Relaxed structures: amorphous Zn43Sn38Ga19 oxide

A learned potential made each cell by melting and quenching, and DFT then relaxed it at 0 K.

A cell of the glass, with its volume free (Ga8O59Sn15Zn17), relaxed in r2SCAN+rVV10:
99
Lattice="10.5994 0 0 0 10.5994 0 0 0 10.5994" pbc="T T T"
Ga 4.456 5.178 0.003
O 9.705 8.702 0.105
O 4.706 1.595 0.194
Zn 3.454 0.045 0.253
O 4.47 8.943 0.508
Zn 0.345 0.307 0.577
Zn 7.461 3.595 0.834
O 9.791 6.029 0.784
Zn 2.018 2.886 0.922
Ga 10.178 4.245 1.092
O 5.684 4.258 1.083
O 6.965 7.574 1.103
Sn 2.961 7.945 1.51
Sn 8.271 9.119 1.53
O 4.031 6.246 1.576
O 2.09 9.827 1.674
O 6.971 1.871 1.752
Sn 5.116 2.534 2.056
O 9.816 10.438 2.058
O 0.503 3.113 2.218
O 8.638 4.227 2.219
Zn 5.672 6.85 2.449
O 3.23 3.075 2.454
O 1.204 7.554 2.47
Ga 8.863 6.169 2.591
O 9.21 7.98 2.969
O 7.184 9.892 3.025
O 4.512 0.784 3.057
Sn 0.659 9.47 3.188
Zn 7.713 1.173 3.344
O 10.464 5.461 3.418
O 4.42 8.235 3.402
O 7.176 6.272 3.498
Zn 2.799 1.495 3.72
Sn 10.029 3.564 3.92
O 5.557 3.892 3.882
Zn 3.589 4.397 3.918
O 1.219 0.596 4.073
Ga 1.084 6.612 4.143
O 9.222 1.781 4.212
Sn 5.439 9.951 4.162
O 2.779 5.995 4.483
Zn 8.323 8.716 4.588
O 1.753 8.449 4.718
O 6.43 0.986 5.025
O 3.405 2.737 5.136
Sn 6.707 5.223 5.127
O 10.016 9.584 5.059
O 8.72 4.498 5.222
Sn 3.684 7.688 5.335
O 6.579 8.638 5.273
Zn 5.297 2.497 5.395
O 0.685 2.98 5.432
Sn 10.493 1.016 5.61
O 4.124 9.705 5.695
O 10.596 6.819 5.793
O 5.101 6.373 5.989
O 6.125 3.872 6.516
O 7.704 6.534 6.481
Sn 0.8 8.594 6.536
Ga 2.299 3.014 6.591
Zn 7.349 0.758 6.714
Sn 9.403 5.564 6.874
O 9.107 1.561 6.987
O 1.046 10.583 6.961
O 2.565 7.703 7.063
Ga 6.869 8.153 7.088
O 8.109 9.635 7.155
O 2.742 4.603 7.378
Zn 4.535 5.286 7.546
Zn 4.398 10.522 7.525
O 3.355 1.705 7.7
O 0.956 2.495 7.984
O 8.588 4.099 7.984
O 6.174 1.462 8.115
O 5.453 8.909 8.13
Ga 6.802 3.328 8.208
O 10.476 8.413 8.311
Ga 1.833 0.819 8.525
O 0.1 5.741 8.467
Sn 9.635 2.467 8.737
Zn 1.538 4.419 8.907
O 7.694 7.715 8.908
Zn 3.22 8.022 8.853
O 2.999 9.98 8.942
O 5.344 4.175 9.006
Sn 8.856 9.497 8.975
Zn 4.088 2.67 9.219
O 4.684 6.657 9.404
O 9.901 0.565 9.486
O 7.824 2.618 9.804
Sn 0.076 7.113 9.938
Sn 5.999 8.159 9.983
O 0.07 3.499 10.14
Zn 6.529 1.119 10.17
O 2.937 4.1 10.265
O 1.998 7.364 10.327
O 1.841 1.253 10.437
O 7.321 9.957 10.413

A cell of the glass, with its volume free (Ga8O62Sn16Zn18), relaxed in r2SCAN+rVV10:
104
Lattice="10.8121 0 0 0 10.8121 0 0 0 10.8121" pbc="T T T"
O 4.965 10.431 0.163
Zn 7.989 8.822 0.32
Ga 2.552 2.298 0.421
O 4.448 2.47 0.526
O 1.434 6.348 0.699
Sn 10.79 10.784 0.711
Ga 5.702 4.271 0.768
Sn 10.578 3.257 0.922
O 4.193 5.556 1.081
Sn 3.388 9.657 1.129
Sn 7.864 1.329 1.161
Zn 0.392 7.836 1.214
O 1.031 1.633 1.309
O 1.413 9.542 1.376
O 7.001 5.41 1.681
O 8.876 2.913 1.928
O 7.173 8.222 1.921
Sn 2.369 5.177 2.006
O 9.37 0.211 2.121
Zn 5.658 6.839 2.083
O 2.95 3.251 2.336
O 6.3 0.714 2.37
O 4.447 8.524 2.42
O 3.349 0.375 2.477
Zn 8.445 6.894 2.497
O 5.757 3.522 2.597
Sn 4.684 1.896 2.668
O 0.622 4.142 2.7
O 10.125 7.916 2.784
Zn 6.211 9.65 3.089
Sn 7.653 3.998 3.215
Zn 9.127 9.518 3.281
O 8.988 5.416 3.46
O 2.701 6.241 3.622
Ga 1.773 2.866 3.803
O 5.485 6.878 4.118
O 0.928 1.273 4.226
O 7.986 2.224 4.166
O 2.064 9.09 4.161
Sn 3.75 7.947 4.302
O 3.569 2.011 4.391
O 7.572 9.468 4.42
Sn 2.628 0.145 4.519
Zn 10.443 4.919 4.508
Zn 0.375 8.141 4.507
Zn 9.775 1.378 4.563
O 4.512 9.891 4.888
O 10.234 9.805 4.978
O 6.993 4.421 5.112
O 1.61 3.77 5.443
Ga 5.688 5.637 5.41
O 0.487 6.424 5.389
Zn 2.406 5.567 5.56
O 9.716 3.419 5.652
O 5.79 1.603 5.944
O 4.273 4.623 6.076
O 3.291 7.225 6.08
Sn 8.604 9.754 6.128
Sn 7.611 2.65 6.172
O 8.739 0.933 6.262
Zn 4.07 2.653 6.267
O 3.106 0.755 6.522
Sn 5.164 10.66 6.715
Ga 0.317 3.266 6.789
O 8.961 7.831 6.821
O 5.88 6.436 7.144
Zn 10.558 6.564 7.104
O 6.796 9.451 7.136
O 1.298 9.294 7.585
O 0.677 1.688 7.744
O 6.605 3.697 7.679
Zn 2.758 7.931 7.758
O 0.48 4.704 7.944
Sn 7.433 7.306 7.958
O 3.98 9.604 8.027
Sn 4.906 4.825 8.103
Sn 2.129 0.196 8.201
O 8.829 2.634 8.2
O 9.285 10.203 8.244
O 3.685 3.229 8.305
O 5.822 0.808 8.501
O 8.532 5.759 8.569
O 3.281 6.013 8.646
Ga 9.905 1.192 8.672
Zn 2.126 4.285 8.827
O 0.308 7.267 8.832
Ga 10.686 9.049 8.933
Zn 7.36 10.476 8.865
Sn 7.824 3.972 9.337
Zn 10.41 5.727 9.59
O 6.839 8.265 9.578
Zn 5.04 8.998 9.582
O 0.635 10.687 9.613
O 2.972 1.038 9.831
O 5.994 5.014 9.835
Ga 4.882 1.214 9.99
O 3.361 8.398 10.383
Zn 3.157 6.541 10.475
O 9.748 1.603 10.579
O 9.491 4.49 10.614
O 1.587 3.803 10.716
O 7.687 10.676 10.703
O 6.931 2.774 10.787
O 9.953 8.907 10.805

A cell of the glass, with its volume free (Ga8O62Sn16Zn18), relaxed in r2SCAN+rVV10:
104
Lattice="10.9362 0 0 0 10.9362 0 0 0 10.9362" pbc="T T T"
Ga 0.044 3.303 0.054
O 3.528 1.446 0.183
O 6.068 8.184 0.211
Zn 1.539 1.106 0.325
O 10.363 1.431 0.303
O 5.912 0.064 0.395
O 7.896 5.167 0.522
O 3.035 5.318 0.797
O 10.409 7.119 0.847
Zn 9.39 8.691 0.851
Zn 2.503 9.622 0.855
Sn 3.618 3.315 1.047
Sn 1.321 6.466 0.953
O 1.71 2.867 1.338
O 5.713 3.209 1.36
Sn 6.582 6.652 1.401
Zn 5.286 9.399 1.353
Sn 6.794 1.376 1.573
O 10.358 4.007 1.679
Zn 10.062 0.312 1.775
O 1.069 10.772 1.815
O 1.912 8.135 1.994
O 8.17 0.049 2.131
O 8.041 7.845 2.074
O 3.819 10.276 2.131
Zn 8.674 4.333 2.317
O 4.975 6.967 2.674
O 9.98 9.389 2.754
O 7.769 2.678 2.937
Zn 0.864 3.484 2.922
O 1.479 5.561 2.854
O 4.017 3.925 3.041
O 7.069 5.294 3.103
Zn 3.44 5.78 3.23
O 6.017 9.432 3.245
Ga 5.868 3.795 3.287
Sn 0.966 9.381 3.34
O 5.809 1.213 3.433
Sn 8.063 9.357 3.466
Sn 4.402 10.766 3.95
Ga 0.553 6.08 4.378
O 2.471 10.21 4.39
O 0.841 2.44 4.515
O 9.951 4.992 4.477
Sn 5.471 7.819 4.46
O 0.508 7.871 4.641
Zn 8.137 5.867 4.744
Sn 7.524 1.74 4.765
O 7.462 7.782 4.8
O 8.148 10.715 4.968
O 6.235 3.382 5.086
O 4.046 6.542 5.098
O 0.122 10.568 5.209
O 3.707 1.301 5.272
O 4.903 9.45 5.536
Ga 10.686 3.527 5.562
O 1.538 5.152 5.608
Sn 1.747 0.748 5.666
O 9.184 2.305 5.784
Zn 9.567 0.287 6.258
Zn 0.612 8.777 6.346
O 6.451 1.131 6.403
Sn 4.947 2.416 6.436
Sn 3.057 5.773 6.718
O 8.096 5.86 6.656
O 3.978 4 6.877
Zn 5.968 10.211 6.898
O 1.388 1.997 7.126
O 1.979 9.937 7.178
O 10.68 4.116 7.357
O 9.805 8.927 7.35
Ga 8.761 7.396 7.544
O 1.495 7.2 7.577
Zn 6.324 6.136 7.885
Zn 8.772 4.424 7.994
O 4.413 6.567 8.086
O 9.835 0.697 8.225
O 4.211 1.592 8.177
O 7.137 7.875 8.196
Ga 10.93 2.345 8.319
Zn 2.811 2.941 8.532
O 6.887 4.363 8.526
O 2.318 4.935 8.523
Ga 0.552 5.602 8.491
O 9.748 6.324 8.747
O 6.023 10.398 8.726
Sn 2.184 8.798 8.809
Ga 10.083 9.891 8.965
O 9.61 3.237 9.466
O 1.266 2.442 9.692
Zn 6.99 9.069 9.738
Sn 4.679 0.471 9.783
Zn 8.888 1.399 9.94
Sn 3.749 5.767 9.864
O 0.664 9.5 9.86
O 4.328 3.736 10.005
O 3.4 9.854 10.032
O 2.457 7.313 10.231
O 8.792 9.74 10.272
Sn 6.469 3.971 10.412
O 0.491 5.139 10.406
O 7.308 2.153 10.658
Zn 9.521 5.831 10.667
O 5.555 5.751 10.809

A cell of the glass, with its volume free (Ga8O62Sn16Zn18), relaxed in r2SCAN+rVV10:
104
Lattice="10.6897 0 0 0 10.6897 0 0 0 10.6897" pbc="T T T"
O 2.265 7.455 0.072
O 0.66 9.62 0.238
O 5.748 4.526 0.325
O 6.399 10.017 0.317
O 10.047 1.279 0.673
O 4.365 1.636 0.744
O 5.314 7.757 0.86
Sn 3.983 3.607 1.011
O 3.291 5.509 0.984
O 8.978 9.01 1.107
O 10.518 5.674 1.255
Zn 3.485 8.393 1.415
Zn 1.04 1.752 1.541
Sn 8.518 2.286 1.515
Sn 7.096 8.393 1.514
O 7.775 6.531 1.605
Zn 1.623 6.279 1.724
O 2.109 3.232 1.843
Zn 5.449 0.501 1.869
Zn 6.35 5.182 2.001
Sn 0.053 9.173 2.185
O 8.056 4.056 2.365
O 7.261 1.034 2.536
O 1.804 8.22 2.578
O 4.228 9.633 2.743
O 1.337 0.232 2.826
O 4.763 4.077 2.803
Sn 9.208 5.778 2.819
O 9.983 2.353 2.989
O 4.431 1.394 3.42
Zn 1.167 3.899 3.421
O 10.125 7.499 3.391
O 6.959 8.886 3.414
Zn 3.859 5.78 3.499
O 5.612 6.555 3.537
Ga 3.074 0.149 3.565
O 2 5.715 3.656
O 9.584 10.013 3.71
Zn 10.583 0.947 4.128
O 10.156 4.584 4.234
Zn 5.111 8.556 4.21
Sn 7.61 10.579 4.206
Zn 8.56 3.206 4.447
Sn 4.698 2.992 4.498
Zn 1.713 7.468 4.45
O 8.207 6.064 4.713
O 2.397 3.119 4.81
O 6.654 3.654 4.758
Zn 9.653 8.364 5.085
O 8.45 1.381 5.202
Sn 6.325 5.59 5.164
O 3.62 7.638 5.209
O 5.904 10.258 5.295
O 2.77 0.279 5.392
O 4.399 4.826 5.408
O 0.776 8.362 5.934
O 0.268 0.962 6.037
Ga 1.94 1.805 6.037
Ga 9.601 5.312 5.956
Zn 2.346 4.712 6.128
O 8.437 9.57 6.209
O 4.837 2.143 6.327
O 0.676 5.572 6.559
O 6.132 7.115 6.552
Zn 2.011 9.696 6.642
O 8.792 3.842 6.7
O 9.227 7.095 6.848
Sn 9.145 0.717 6.995
Sn 5.285 0.247 7.058
Sn 4.082 7.411 7.145
O 3.901 9.462 7.296
O 2.43 2.861 7.445
Ga 0.459 7.188 7.456
Sn 7.611 8.16 7.519
O 3.572 5.35 7.682
O 7.344 1.362 7.768
Sn 4.481 3.364 7.961
O 2.225 7.515 8.145
O 6.296 4.198 8.21
O 6.293 9.569 8.309
O 1.171 10.062 8.386
O 9.982 1.986 8.452
Sn 8.094 3.228 8.522
O 4.648 1.342 8.67
O 9.055 10.16 8.879
Zn 1.508 3.149 9.128
O 4.715 7.146 9.071
O 10.513 7.295 9.254
O 7.485 7.497 9.424
O 1.152 4.95 9.496
Zn 7.316 0.395 9.64
O 8.676 4.81 9.627
Ga 1.888 8.827 9.615
Sn 0.021 0.455 9.679
O 3.497 3.744 9.695
Sn 3.016 5.893 9.672
Zn 6.703 5.638 9.786
Ga 5.314 8.758 9.894
Ga 3.517 0.833 10.038
Zn 9.222 8.451 9.993
O 1.761 1.487 10.118
Ga 10.247 5.625 10.1
O 3.595 9.676 10.183
O 7.68 2.202 10.35

A cell of the glass, with its volume free (Ga8O62Sn16Zn18), relaxed in r2SCAN+rVV10:
104
Lattice="10.9165 0 0 0 10.9165 0 0 0 10.9165" pbc="T T T"
O 6.572 7.119 0.008
Ga 4.262 0.059 0.324
Zn 1.864 3.42 0.254
O 2.571 10.206 0.313
Sn 0.299 6.626 0.433
O 10.385 0.172 0.465
Ga 7.899 10.901 0.538
O 2.199 7.184 0.849
Ga 8.34 7.392 0.753
Zn 1.318 0.68 1.02
Zn 4.905 4.711 0.958
Sn 7.796 3.811 1.138
O 5.981 10.661 1.191
O 7.391 1.82 1.339
O 3.911 1.565 1.41
O 3.113 4.306 1.558
O 10.083 7.811 1.61
Sn 5.473 8.225 1.581
O 8.151 5.673 1.837
Zn 10.347 9.7 1.831
O 1.036 2.537 1.869
O 4.69 6.439 1.901
O 8.595 10.531 2.302
O 0.586 5.487 2.405
O 7.348 8.062 2.416
Sn 5.603 1.602 2.459
O 5.948 3.703 2.453
Sn 2.793 6.069 2.492
O 1.052 10.478 2.617
O 9.016 3.209 2.701
Zn 2.836 2.693 2.825
Ga 8.622 1.353 3.012
Sn 10.875 3.619 3.232
O 4.966 9.236 3.225
Ga 7.636 6.473 3.448
Zn 6.947 9.813 3.518
O 2.274 7.511 3.704
O 6.943 0.955 3.822
Zn 0.322 7.277 3.795
O 4.254 1.996 3.978
O 10.115 1.394 4.16
Ga 5.475 4.458 4.175
O 3.63 4.968 4.2
O 1.535 3.204 4.381
O 6.267 6.058 4.487
Zn 3.587 8.675 4.543
O 10.578 9.042 4.543
Sn 0.661 10.778 4.477
O 9.082 6.743 4.623
O 0.597 5.913 5.228
Zn 3.621 0.791 5.28
O 9.855 3.88 5.338
O 7.603 9.355 5.266
O 2.421 10.158 5.279
O 6.327 3.406 5.37
Ga 9.119 8.485 5.479
Sn 2.16 4.713 5.558
Zn 6.496 1.532 5.667
O 5.278 0.067 6.125
O 4.674 8.171 6.09
O 0.54 0.825 6.235
Sn 9.95 2.101 6.246
Sn 9.811 5.717 6.325
O 8.255 1.188 6.53
Zn 6.235 9.211 6.533
O 2.835 6.093 6.866
Zn 6.728 3.981 7.107
O 9.564 7.683 7.07
O 3.059 1.169 7.206
O 1.848 3.734 7.26
Zn 1.702 10.541 7.394
Sn 4.598 6.835 7.49
O 8.41 4.914 7.722
O 6.002 2.228 7.927
Sn 4.611 0.228 8.041
O 5.373 5.051 8.025
O 0.093 5.564 7.985
Zn 7.458 0.995 8.271
O 10.146 2.623 8.253
O 6.365 7.522 8.257
O 3.182 9.607 8.402
O 6.354 10.15 8.433
Zn 2.32 2.31 8.521
Zn 10.406 8.535 8.541
O 0.002 10.382 8.45
Sn 2.1 5.28 8.64
Sn 9.798 4.545 9.237
O 3.412 6.811 9.232
Zn 5.04 3.12 9.357
Zn 6.561 5.816 9.428
Sn 10.362 1.023 9.61
O 3.212 3.828 9.608
Ga 6.501 8.717 9.681
O 4.476 1.148 9.776
O 0.802 7.882 9.751
O 8.375 0.861 9.863
O 1.26 1.818 10.05
Sn 2.704 8.54 10.121
O 0.834 4.917 10.302
O 9.403 6.342 10.352
O 6.299 4.209 10.629
O 4.758 8.939 10.675
O 8.057 9.135 10.681
O 9.257 3.458 10.752

A cell of the glass, with its volume free (Ga8O60Sn15Zn18), relaxed in r2SCAN+rVV10:
101
Lattice="10.739 0 0 0 10.739 0 0 0 10.739" pbc="T T T"
Sn 4.614 5.557 0.035
Sn 3.798 10.028 0.086
O 2.844 6.491 0.174
O 8.991 4.288 0.273
Sn 6.904 8.571 0.321
Ga 1.765 3.137 0.444
O 8.468 1.467 0.586
O 3.598 3.66 0.588
O 0.824 4.748 0.654
O 0.073 7.932 0.694
O 5.404 7.325 0.772
Zn 10.303 1.009 0.944
Sn 7.45 3.2 0.947
O 5.656 10.081 0.876
O 6.031 4.728 1.205
O 2.331 9.381 1.248
O 5.835 2.105 1.513
Zn 1.952 7.454 1.641
O 1.214 1.919 1.797
Ga 10.02 4.687 1.834
O 3.729 0.716 1.911
O 7.966 8.785 1.941
Zn 4.683 3.54 2.373
Sn 9.867 8.346 2.426
O 9.331 6.331 2.547
O 10.588 10.401 2.461
Sn 1.958 0.121 2.71
Sn 5.631 0.478 2.695
O 8.339 3.751 2.682
Zn 5.017 7.561 2.715
O 0.297 4.365 3.348
Zn 7.606 5.734 3.251
O 3.347 6.784 3.251
O 0.832 7.655 3.313
O 7.413 0.287 3.509
O 5.219 9.364 3.47
Zn 1.364 2.922 3.678
Zn 9.328 0.332 3.918
O 6.013 3.464 3.857
O 3.339 3.606 3.861
O 6.404 7.014 3.953
Zn 7.208 8.981 4.01
O 2.68 9.605 4.161
Zn 10.659 5.966 4.276
O 9.167 8.838 4.332
O 1.578 1.214 4.359
Ga 3.261 5.351 4.445
Ga 7.752 3.256 4.53
O 4.782 1.058 4.633
Ga 2.181 7.864 4.672
O 9.063 2.059 4.94
O 8.235 4.986 5.007
O 1.783 6.04 5.271
Sn 4.407 9.905 5.286
Sn 4.897 2.982 5.432
O 4.519 5.154 5.829
Zn 5.608 6.826 5.756
O 6.251 9.337 5.922
O 10.133 10.663 5.929
Zn 1.367 0.223 5.964
O 10.036 6.82 5.974
O 3.86 7.985 5.985
Ga 10.111 8.753 5.993
O 1.256 8.65 6.225
O 6.696 2.986 6.377
Ga 8.929 1.233 6.546
Sn 8.629 5.645 6.782
O 3.25 10.432 6.901
O 10.469 4.461 7.022
Zn 0.879 6.07 7.034
O 7.101 7.065 7.03
O 3.817 2.93 7.087
O 7.615 0.335 7.475
O 1.259 1.469 7.564
Sn 7.292 9.022 7.571
Zn 3.544 4.842 7.691
O 9.282 8.718 7.708
Sn 2.781 8.532 7.773
Zn 3.255 1.36 7.933
O 2.44 6.55 8.124
O 9.287 2.065 8.199
Zn 6.455 3.701 8.174
Sn 0.302 3.085 8.312
O 8.026 4.803 8.413
O 1.904 4.153 8.976
O 5.033 4.927 8.968
O 1.267 9.237 8.981
Zn 0.773 0.343 9.119
O 10.633 6.482 9.083
O 4.13 8.861 9.235
Sn 8.051 0.88 9.425
O 6.946 9.773 9.428
Sn 10.183 8.437 9.589
O 6.612 2.411 9.699
O 3.495 1 9.814
Zn 8.84 5.744 9.859
Ga 1.463 5.782 9.866
O 9.758 10.436 9.937
O 8.298 7.572 10.024
O 0.587 2.089 10.095
Zn 4.787 2.216 10.536
